Relaxed structures: P-3m1 La2O3(0001) on P-3m1 Ge2As2Te5(0001)

1 cell of La2O3(0001) on 1 of Ge2As2Te5(0001), with [2-1-10] along [11-20]; the film is strained by +4.8% and +4.8% in the plane and −6.6% along its normal. The learned potential PET-MAD placed the film on the substrate, for up to three pairs of terminations. DFT then relaxed up to 6 Å on each side of the interface, with the rest of the substrate held and the rest of the film rigid, and the same atoms of each slab alone.

The interface (4 As, 4 Ge, 6 La, 9 O and 10 Te atoms), relaxed in r2SCAN+rVV10:
33
Lattice="4.111 0 0 -2.0555 3.5602 0 0 0 61.44" pbc="T T F"
Te 2.057 1.187 6.633
As 0.001 0.002 8.198
Te 0.004 2.375 10.024
Ge 2.055 1.187 11.722
Te 0 0 13.495
Ge 0 2.373 15.269
Te 2.055 1.187 16.97
As 0 0 18.836
Te 0 2.373 20.37
Te 2.055 1.187 23.506
As 0 0 25.04
Te 0 2.373 26.906
Ge 2.055 1.187 28.607
Te 0 0 30.38
Ge 0 2.373 32.154
Te 2.071 1.178 33.88
As 2.05 3.557 35.716
Te 0.012 2.365 37.255
O 2.061 3.537 39.907
La 2.049 1.159 40.339
O 0.01 2.352 41.701
La 2.055 3.532 43.026
O 2.059 1.161 43.597
O 2.057 3.533 45.393
La 2.058 1.16 45.972
O 0.001 2.345 47.347
La 2.058 3.534 48.722
O 2.057 1.16 49.302
O 2.061 3.534 51.069
La 2.057 1.156 51.661
O 0.01 2.353 52.998
La 2.059 3.525 54.418
O 2.061 1.156 54.915

The strained slab of P-3m1 La2O3(0001) alone (6 La and 9 O atoms), relaxed in r2SCAN+rVV10:
15
Lattice="4.111 0 0 -2.0555 3.5602 0 0 0 28.8" pbc="T T F"
O 2.059 3.529 6.877
La 2.059 1.147 7.363
O 0.004 2.347 8.753
La 2.058 3.525 10.105
O 2.062 1.157 10.683
O 2.061 3.528 12.472
La 2.061 1.155 13.051
O 0.004 2.34 14.426
La 2.061 3.529 15.801
O 2.061 1.155 16.381
O 2.064 3.529 18.148
La 2.06 1.151 18.74
O 0.013 2.348 20.077
La 2.063 3.521 21.497
O 2.064 1.152 21.994
